Relaxed structures: Pm-3m ZrRh3(110) on Cm ScAl3N4(010) [wurtzite (11-20)]

5 cells of ZrRh3(110) on 2 of ScAl3N4(010), with [1-10] along [001]; the film is strained by +3.1% and +0.8% in the plane and −1.2% along its normal. The learned potential PET-MAD placed the film on the substrate, for up to three pairs of terminations. DFT then relaxed up to 6 Å on each side of the interface, with the rest of the substrate held and the rest of the film rigid, and the same atoms of each slab alone.

The strained slab of Pm-3m ZrRh3(110) alone (75 Rh and 25 Zr atoms), relaxed in r2SCAN+rVV10:
100
Lattice="5.592 0 0 0.0007 20.2223 0 0 0 25.6" pbc="T T F"
Rh 0.353 2.815 6.795
Rh 3.166 2.814 6.796
Rh 0.354 6.859 6.794
Rh 3.166 6.858 6.795
Rh 0.354 10.903 6.795
Rh 3.166 10.903 6.796
Rh 0.354 14.948 6.795
Rh 3.166 14.947 6.796
Rh 0.353 18.992 6.795
Rh 3.166 18.992 6.795
Zr 1.757 0.792 7.981
Rh 4.554 0.793 8.005
Zr 1.757 4.838 7.981
Rh 4.554 4.836 8.004
Zr 1.757 8.881 7.981
Rh 4.554 8.881 8.005
Zr 1.758 12.926 7.981
Rh 4.554 12.925 8.004
Zr 1.758 16.971 7.981
Rh 4.555 16.97 8.005
Rh 0.383 2.814 9.386
Rh 3.134 2.815 9.386
Rh 0.383 6.859 9.386
Rh 3.134 6.859 9.386
Rh 0.383 10.903 9.386
Rh 3.134 10.904 9.386
Rh 0.383 14.948 9.386
Rh 3.134 14.948 9.386
Rh 0.383 18.992 9.386
Rh 3.135 18.992 9.386
Rh 1.758 0.792 10.733
Zr 4.554 0.793 10.74
Rh 1.758 4.837 10.733
Zr 4.554 4.837 10.74
Rh 1.759 8.881 10.733
Zr 4.554 8.882 10.74
Rh 1.759 12.926 10.733
Zr 4.554 12.926 10.74
Rh 1.759 16.97 10.733
Zr 4.555 16.97 10.74
Rh 0.36 2.815 12.102
Rh 3.156 2.815 12.102
Rh 0.36 6.859 12.102
Rh 3.156 6.859 12.102
Rh 0.36 10.904 12.102
Rh 3.156 10.904 12.102
Rh 0.36 14.948 12.102
Rh 3.156 14.948 12.102
Rh 0.361 18.993 12.102
Rh 3.157 18.993 12.102
Zr 1.758 0.793 13.472
Rh 4.554 0.793 13.472
Zr 1.758 4.837 13.472
Rh 4.554 4.837 13.472
Zr 1.758 8.882 13.472
Rh 4.554 8.882 13.472
Zr 1.758 12.926 13.472
Rh 4.554 12.926 13.472
Zr 1.758 16.97 13.472
Rh 4.554 16.97 13.472
Rh 0.362 2.813 14.836
Rh 3.155 2.814 14.836
Rh 0.362 6.857 14.836
Rh 3.155 6.858 14.836
Rh 0.363 10.902 14.836
Rh 3.155 10.903 14.836
Rh 0.363 14.946 14.836
Rh 3.155 14.947 14.836
Rh 0.363 18.991 14.836
Rh 3.155 18.992 14.836
Rh 1.76 0.791 16.199
Zr 4.553 0.792 16.186
Rh 1.76 4.835 16.199
Zr 4.554 4.837 16.186
Rh 1.76 8.88 16.199
Zr 4.554 8.881 16.186
Rh 1.76 12.924 16.199
Zr 4.554 12.926 16.186
Rh 1.76 16.969 16.199
Zr 4.554 16.97 16.186
Rh 0.36 2.813 17.615
Rh 3.16 2.811 17.617
Rh 0.36 6.858 17.615
Rh 3.16 6.856 17.617
Rh 0.36 10.902 17.615
Rh 3.16 10.9 17.617
Rh 0.36 14.947 17.615
Rh 3.16 14.945 17.617
Rh 0.361 18.991 17.615
Rh 3.16 18.989 17.617
Zr 1.763 0.792 18.736
Zr 1.763 4.837 18.736
Zr 1.763 8.881 18.736
Zr 1.763 12.926 18.736
Zr 1.763 16.97 18.736
Rh 4.559 0.789 18.805
Rh 4.559 4.833 18.805
Rh 4.559 8.878 18.805
Rh 4.56 12.922 18.805
Rh 4.56 16.967 18.805

The interface (72 Al, 96 N, 75 Rh, 24 Sc and 25 Zr atoms), relaxed in r2SCAN+rVV10:
292
Lattice="5.592 0 0 0.0007 20.2223 0 0 0 46.08" pbc="T T F"
Sc 2.716 4.989 7.132
Sc 2.717 15.1 7.132
N 4.553 9.406 7.213
N 4.553 19.517 7.213
N 4.642 4.471 7.416
N 4.642 14.582 7.416
N 2.857 1.934 7.498
N 2.779 6.927 7.493
N 2.858 12.045 7.498
N 2.779 17.038 7.493
Al 3.014 0.13 7.583
Al 4.407 7.66 7.617
Al 3.014 10.241 7.583
Al 4.408 17.771 7.617
Al 4.484 2.709 7.71
Al 4.484 12.82 7.71
N 1.727 4.414 8.827
Sc 0.026 10.06 8.808
N 1.728 14.525 8.827
Sc 0.026 20.172 8.808
Al 5.574 5.096 8.906
Al 1.869 7.601 8.949
N 2.005 9.515 8.946
Al 5.574 15.207 8.906
Al 1.869 17.712 8.949
N 2.005 19.626 8.946
N 0.006 2.033 9.004
Al 1.829 2.548 8.953
N 0.002 7.06 8.961
N 0.006 12.145 9.004
Al 1.83 12.659 8.953
N 0.002 17.171 8.961
N 4.776 4.523 10.55
Sc 2.772 5.04 10.485
N 4.581 9.48 10.485
N 4.776 14.634 10.55
Sc 2.773 15.152 10.485
N 4.581 19.592 10.485
Al 2.841 0.035 10.553
N 2.82 2.008 10.557
Al 4.686 2.615 10.594
N 2.784 7.117 10.573
Al 4.636 7.603 10.578
Al 2.841 10.146 10.553
N 2.82 12.119 10.557
Al 4.686 12.726 10.594
N 2.784 17.228 10.573
Al 4.636 17.714 10.578
Sc 0.001 -0.002 12.139
N 0.002 2.079 12.139
Al 1.863 2.544 12.139
N 1.758 4.414 12.139
Al 0.037 5.108 12.139
N 0.039 7.068 12.139
Al 1.907 7.681 12.139
N 1.998 9.583 12.139
Sc 0.002 10.11 12.139
N 0.003 12.19 12.139
Al 1.863 12.656 12.139
N 1.758 14.525 12.139
Al 0.037 15.219 12.139
N 0.04 17.179 12.139
Al 1.907 17.792 12.139
N 1.998 19.694 12.139
Al 2.833 0.052 13.739
N 2.835 2.012 13.739
Al 4.702 2.625 13.739
N 4.794 4.527 13.739
Sc 2.797 5.054 13.739
N 2.799 7.134 13.739
Al 4.659 7.6 13.739
N 4.554 9.47 13.739
Al 2.833 10.163 13.739
N 2.835 12.123 13.739
Al 4.703 12.736 13.739
N 4.794 14.639 13.739
Sc 2.798 15.165 13.739
N 2.799 17.245 13.739
Al 4.659 17.711 13.739
N 4.555 19.581 13.739
Sc 0.001 -0.002 15.34
N 0.002 2.079 15.34
Al 1.863 2.544 15.34
N 1.758 4.414 15.34
Al 0.037 5.108 15.34
N 0.039 7.068 15.34
Al 1.907 7.681 15.34
N 1.998 9.583 15.34
Sc 0.002 10.11 15.34
N 0.003 12.19 15.34
Al 1.863 12.656 15.34
N 1.758 14.525 15.34
Al 0.037 15.219 15.34
N 0.04 17.179 15.34
Al 1.907 17.792 15.34
N 1.998 19.694 15.34
Al 2.833 0.052 16.941
N 2.835 2.012 16.941
Al 4.702 2.625 16.941
N 4.794 4.527 16.941
Sc 2.797 5.054 16.941
N 2.799 7.134 16.941
Al 4.659 7.6 16.941
N 4.554 9.47 16.941
Al 2.833 10.163 16.941
N 2.835 12.123 16.941
Al 4.703 12.736 16.941
N 4.794 14.639 16.941
Sc 2.798 15.165 16.941
N 2.799 17.245 16.941
Al 4.659 17.711 16.941
N 4.555 19.581 16.941
Sc 0.001 -0.002 18.542
N 0.002 2.079 18.542
Al 1.863 2.544 18.542
N 1.758 4.414 18.542
Al 0.037 5.108 18.542
N 0.039 7.068 18.542
Al 1.907 7.681 18.542
N 1.998 9.583 18.542
Sc 0.002 10.11 18.542
N 0.003 12.19 18.542
Al 1.863 12.656 18.542
N 1.758 14.525 18.542
Al 0.037 15.219 18.542
N 0.04 17.179 18.542
Al 1.907 17.792 18.542
N 1.998 19.694 18.542
Al 2.838 0.054 20.145
Al 4.692 2.601 20.146
N 4.785 4.509 20.13
N 2.805 7.105 20.127
Al 4.656 7.604 20.122
Al 2.846 10.163 20.134
N 2.84 12.13 20.13
Al 4.707 12.736 20.124
N 2.808 17.221 20.109
Al 4.658 17.72 20.126
N 2.814 2.023 20.157
Sc 2.789 5.026 20.166
N 4.57 9.478 20.154
N 4.798 14.641 20.151
Sc 2.797 15.144 20.177
N 4.574 19.597 20.172
N 5.553 2.034 21.749
Al 0.027 5.108 21.708
N 0.038 7.064 21.689
Al 1.908 7.655 21.719
N 2.021 9.558 21.724
N 0.016 12.173 21.687
Al 1.858 12.655 21.708
N 0.034 17.183 21.718
Al 1.902 17.768 21.671
N 2.011 19.672 21.724
Al 1.81 2.538 21.75
N 1.755 4.422 21.815
Sc 0.031 10.1 21.767
N 1.783 14.524 21.827
Al 0.046 15.22 21.759
Sc 0.003 20.173 21.836
N 2.795 17.113 23.234
N 4.767 4.437 23.281
N 2.841 7.117 23.319
Al 4.671 7.631 23.301
Al 2.889 10.134 23.298
N 2.862 12.091 23.277
Al 4.714 12.709 23.283
Al 4.603 17.683 23.308
Al 2.819 0.034 23.359
N 2.742 2.016 23.38
Al 4.617 2.539 23.359
Sc 2.809 5.053 23.428
N 4.613 9.489 23.399
N 4.805 14.606 23.352
Sc 2.805 15.056 23.506
N 4.541 19.547 23.461
Al 1.706 17.756 24.58
Al 0.087 5.167 24.69
N 0.142 6.991 24.667
N 0.026 12.118 24.766
Al 1.788 12.49 24.77
N 0.004 17.041 24.782
N 1.919 19.543 24.792
N 5.47 1.911 24.896
Al 1.623 2.621 24.87
Al 1.822 7.679 24.854
N 2.066 9.567 24.89
Al 0.051 15.189 24.986
Sc 0.013 10.137 25.088
N 1.809 4.505 25.166
N 1.857 14.333 25.228
Sc 0.005 20.036 25.197
Rh 0.295 13.535 26.732
Zr 3.08 5.346 26.919
Zr 2.769 9.701 26.895
Rh 0.587 17.764 26.875
Rh 0.671 1.687 26.971
Rh 0.313 5.588 26.976
Zr 3.166 13.897 26.984
Zr 3.423 1.554 27.058
Zr 3.344 17.827 27.074
Rh 0.004 9.531 27.399
Rh 1.846 7.547 28.088
Rh 1.786 11.707 28.15
Rh 4.682 15.743 28.141
Rh 4.694 19.783 28.147
Rh 4.653 3.583 28.246
Rh 4.534 11.786 28.246
Rh 1.815 15.743 28.248
Rh 1.837 19.785 28.221
Rh 1.841 3.577 28.339
Rh 4.526 7.423 28.266
Rh 3.236 1.542 29.631
Rh 3.212 5.555 29.636
Rh 3.317 9.63 29.579
Zr 0.414 13.701 29.584
Rh 3.215 13.737 29.63
Rh 3.241 17.731 29.615
Zr 0.418 1.528 29.71
Zr 0.436 5.61 29.697
Zr 0.435 17.736 29.662
Zr 0.568 9.674 29.809
Rh 1.83 3.568 31.018
Rh 4.629 3.568 31.004
Rh 1.856 7.598 30.977
Rh 4.641 7.61 30.967
Rh 1.852 11.717 30.978
Rh 4.638 11.696 30.965
Rh 1.83 15.712 30.991
Rh 4.636 15.715 30.98
Rh 1.86 19.743 30.973
Rh 4.647 19.744 30.999
Rh 0.445 1.557 32.36
Zr 3.242 1.557 32.36
Rh 0.446 5.601 32.36
Zr 3.242 5.601 32.36
Rh 0.446 9.646 32.36
Zr 3.242 9.646 32.36
Rh 0.446 13.69 32.36
Zr 3.242 13.69 32.36
Rh 0.446 17.735 32.36
Zr 3.242 17.735 32.36
Rh 1.844 3.579 33.73
Rh 4.64 3.579 33.73
Rh 1.844 7.624 33.73
Rh 4.64 7.624 33.73
Rh 1.844 11.668 33.73
Rh 4.64 11.668 33.73
Rh 1.844 15.713 33.73
Rh 4.64 15.713 33.73
Rh 1.844 19.757 33.73
Rh 4.64 19.757 33.73
Zr 0.445 1.559 35.091
Rh 3.242 1.556 35.088
Zr 0.445 5.604 35.091
Rh 3.243 5.601 35.088
Zr 0.446 9.648 35.091
Rh 3.243 9.645 35.088
Zr 0.446 13.692 35.091
Rh 3.243 13.69 35.088
Zr 0.446 17.737 35.091
Rh 3.243 17.734 35.088
Rh 1.86 3.579 36.448
Rh 4.627 3.58 36.448
Rh 1.86 7.623 36.448
Rh 4.628 7.625 36.448
Rh 1.861 11.668 36.448
Rh 4.628 11.669 36.448
Rh 1.861 15.712 36.448
Rh 4.628 15.713 36.448
Rh 1.861 19.757 36.448
Rh 4.628 19.758 36.448
Rh 0.446 1.555 37.82
Rh 0.446 5.599 37.82
Rh 0.447 9.644 37.82
Rh 0.447 13.688 37.82
Rh 0.447 17.733 37.82
Zr 3.243 1.558 37.857
Zr 3.243 5.603 37.857
Zr 3.243 9.647 37.857
Zr 3.243 13.692 37.857
Zr 3.243 17.736 37.857
Rh 1.821 3.578 39.037
Rh 4.672 3.575 39.037
Rh 1.821 7.623 39.037
Rh 4.672 7.62 39.037
Rh 1.822 11.667 39.037
Rh 4.673 11.664 39.037
Rh 1.822 15.711 39.037
Rh 4.673 15.709 39.037
Rh 1.822 19.756 39.037
Rh 4.673 19.753 39.037

The strained slab of Pm-3m ZrRh3(110) alone (75 Rh and 25 Zr atoms), relaxed in r2SCAN+rVV10:
100
Lattice="5.592 0 0 0.0007 20.2223 0 0 0 25.6" pbc="T T F"
Rh 0.593 1.538 6.797
Rh 0.593 5.582 6.797
Rh 0.594 9.627 6.797
Rh 0.594 13.671 6.797
Rh 0.594 17.716 6.797
Zr 3.39 1.539 6.856
Zr 3.39 5.584 6.856
Zr 3.39 9.628 6.856
Zr 3.39 13.673 6.856
Zr 3.39 17.717 6.856
Rh 1.982 3.561 7.967
Rh 4.797 3.561 7.966
Rh 1.983 7.605 7.967
Rh 4.797 7.605 7.966
Rh 1.983 11.65 7.967
Rh 4.797 11.649 7.966
Rh 1.983 15.694 7.967
Rh 4.797 15.694 7.966
Rh 1.983 19.739 7.967
Rh 4.797 19.738 7.966
Zr 0.593 1.539 9.425
Rh 3.389 1.538 9.392
Zr 0.593 5.583 9.425
Rh 3.389 5.583 9.392
Zr 0.593 9.628 9.425
Rh 3.389 9.627 9.392
Zr 0.594 13.672 9.425
Rh 3.389 13.672 9.392
Zr 0.594 17.717 9.425
Rh 3.39 17.716 9.392
Rh 1.992 3.561 10.766
Rh 4.786 3.561 10.766
Rh 1.992 7.606 10.766
Rh 4.786 7.606 10.766
Rh 1.992 11.65 10.766
Rh 4.786 11.65 10.766
Rh 1.993 15.695 10.766
Rh 4.786 15.695 10.766
Rh 1.993 19.739 10.766
Rh 4.786 19.739 10.766
Rh 0.592 1.539 12.129
Zr 3.388 1.539 12.129
Rh 0.593 5.584 12.129
Zr 3.389 5.584 12.129
Rh 0.593 9.628 12.129
Zr 3.389 9.628 12.129
Rh 0.593 13.673 12.129
Zr 3.389 13.673 12.129
Rh 0.593 17.717 12.129
Zr 3.389 17.717 12.129
Rh 1.991 3.561 13.499
Rh 4.787 3.561 13.499
Rh 1.991 7.606 13.499
Rh 4.787 7.606 13.499
Rh 1.991 11.65 13.499
Rh 4.787 11.65 13.499
Rh 1.991 15.695 13.499
Rh 4.787 15.695 13.499
Rh 1.991 19.739 13.499
Rh 4.787 19.739 13.499
Zr 0.592 1.541 14.86
Rh 3.389 1.538 14.856
Zr 0.593 5.586 14.86
Rh 3.39 5.583 14.856
Zr 0.593 9.63 14.86
Rh 3.39 9.627 14.856
Zr 0.593 13.675 14.86
Rh 3.39 13.672 14.856
Zr 0.593 17.719 14.86
Rh 3.39 17.716 14.856
Rh 2.007 3.561 16.217
Rh 4.774 3.562 16.216
Rh 2.007 7.606 16.217
Rh 4.775 7.607 16.216
Rh 2.007 11.65 16.217
Rh 4.775 11.651 16.216
Rh 2.008 15.695 16.217
Rh 4.775 15.696 16.216
Rh 2.008 19.739 16.217
Rh 4.775 19.74 16.216
Rh 0.593 1.537 17.588
Zr 3.389 1.541 17.626
Rh 0.593 5.582 17.588
Zr 3.39 5.585 17.626
Rh 0.594 9.626 17.588
Zr 3.39 9.63 17.626
Rh 0.594 13.671 17.588
Zr 3.39 13.674 17.626
Rh 0.594 17.715 17.588
Zr 3.39 17.718 17.626
Rh 1.968 3.561 18.806
Rh 4.819 3.558 18.806
Rh 1.968 7.605 18.806
Rh 4.819 7.602 18.806
Rh 1.969 11.649 18.806
Rh 4.82 11.647 18.806
Rh 1.969 15.694 18.806
Rh 4.82 15.691 18.806
Rh 1.969 19.738 18.806
Rh 4.82 19.735 18.806
